Relaxed crystal structures

Ni48B15S (Cm), no spin, relaxed in r2SCAN:
{"group": "Im", "cell": {"a": 10.336, "b": 13.142, "c": 8.726, "beta": 89.93}, "sites": [["S", "2a", 0.1912, 0, 0.4757], ["B", "2a", 0.6903, 0, 0.4706], ["B", "2a", 0.191, 0, 0.9653], ["B", "2a", 0.6914, 0, 0.968], ["B", "2a", 0.4441, 0, 0.2733], ["B", "2a", 0.9351, 0, 0.2747], ["B", "2a", 0.4455, 0, 0.7881], ["B", "2a", 0.9397, 0, 0.7862], ["B", "4b", 0.3087, 0.2493, 0.0307], ["B", "4b", 0.8104, 0.2493, 0.0277], ["B", "4b", 0.0585, 0.2483, 0.2193], ["B", "4b", 0.5591, 0.251, 0.22], ["Ni", "2a", 0.013, 0, 0.0627], ["Ni", "2a", 0.5148, 0, 0.0617], ["Ni", "2a", 0.0024, 0, 0.5713], ["Ni", "2a", 0.516, 0, 0.5719], ["Ni", "2a", 0.2665, 0, 0.1776], ["Ni", "2a", 0.7601, 0, 0.1827], ["Ni", "2a", 0.2674, 0, 0.7002], ["Ni", "2a", 0.764, 0, 0.6841], ["Ni", "4b", 0.0834, 0.095, 0.3222], ["Ni", "4b", 0.59, 0.0938, 0.3292], ["Ni", "4b", 0.0874, 0.0945, 0.8273], ["Ni", "4b", 0.5918, 0.0949, 0.8278], ["Ni", "4b", 0.3497, 0.0961, 0.4197], ["Ni", "4b", 0.8374, 0.094, 0.4211], ["Ni", "4b", 0.3411, 0.0947, 0.9244], ["Ni", "4b", 0.8383, 0.0946, 0.9217], ["Ni", "4b", 0.4128, 0.1562, 0.1701], ["Ni", "4b", 0.9073, 0.1557, 0.1708], ["Ni", "4b", 0.411, 0.1573, 0.6741], ["Ni", "4b", 0.9078, 0.1575, 0.6722], ["Ni", "4b", 0.16, 0.1558, 0.0759], ["Ni", "4b", 0.6599, 0.1567, 0.0787], ["Ni", "4b", 0.1632, 0.1582, 0.5782], ["Ni", "4b", 0.6597, 0.1568, 0.5785], ["Ni", "4b", 0.4877, 0.2505, 0.4345], ["Ni", "4b", 0.9859, 0.2497, 0.4344], ["Ni", "4b", 0.2364, 0.2487, 0.3143], ["Ni", "4b", 0.736, 0.2501, 0.3171]]}

Ni48SiB15 (Cm), no spin, relaxed in r2SCAN:
{"group": "Im", "cell": {"a": 10.398, "b": 13.141, "c": 8.685, "beta": 89.65}, "sites": [["Si", "2a", 0.1963, 0, 0.464], ["B", "2a", 0.6908, 0, 0.4713], ["B", "2a", 0.1909, 0, 0.9701], ["B", "2a", 0.6918, 0, 0.9656], ["B", "2a", 0.4451, 0, 0.2755], ["B", "2a", 0.9341, 0, 0.2759], ["B", "2a", 0.4455, 0, 0.7896], ["B", "2a", 0.9405, 0, 0.784], ["B", "4b", 0.3087, 0.2485, 0.0333], ["B", "4b", 0.8112, 0.2505, 0.026], ["B", "4b", 0.0576, 0.2478, 0.2178], ["B", "4b", 0.56, 0.252, 0.2186], ["Ni", "2a", 0.0112, 0, 0.0616], ["Ni", "2a", 0.5161, 0, 0.0628], ["Ni", "2a", 0.0016, 0, 0.5668], ["Ni", "2a", 0.5174, 0, 0.5734], ["Ni", "2a", 0.265, 0, 0.1899], ["Ni", "2a", 0.7609, 0, 0.1809], ["Ni", "2a", 0.2695, 0, 0.7014], ["Ni", "2a", 0.7637, 0, 0.6849], ["Ni", "4b", 0.0764, 0.097, 0.3195], ["Ni", "4b", 0.5923, 0.0938, 0.3288], ["Ni", "4b", 0.0896, 0.0932, 0.8245], ["Ni", "4b", 0.5917, 0.0952, 0.828], ["Ni", "4b", 0.3594, 0.099, 0.4234], ["Ni", "4b", 0.8367, 0.0946, 0.4211], ["Ni", "4b", 0.3413, 0.0941, 0.9276], ["Ni", "4b", 0.8379, 0.0947, 0.9201], ["Ni", "4b", 0.4149, 0.1562, 0.1714], ["Ni", "4b", 0.9033, 0.1567, 0.1694], ["Ni", "4b", 0.4112, 0.1574, 0.6764], ["Ni", "4b", 0.9095, 0.157, 0.6718], ["Ni", "4b", 0.1599, 0.1544, 0.0754], ["Ni", "4b", 0.6606, 0.1573, 0.0778], ["Ni", "4b", 0.1641, 0.1572, 0.5742], ["Ni", "4b", 0.6601, 0.1575, 0.5786], ["Ni", "4b", 0.49, 0.2531, 0.4349], ["Ni", "4b", 0.9852, 0.2503, 0.4345], ["Ni", "4b", 0.2362, 0.2468, 0.313], ["Ni", "4b", 0.7351, 0.2515, 0.3178]]}
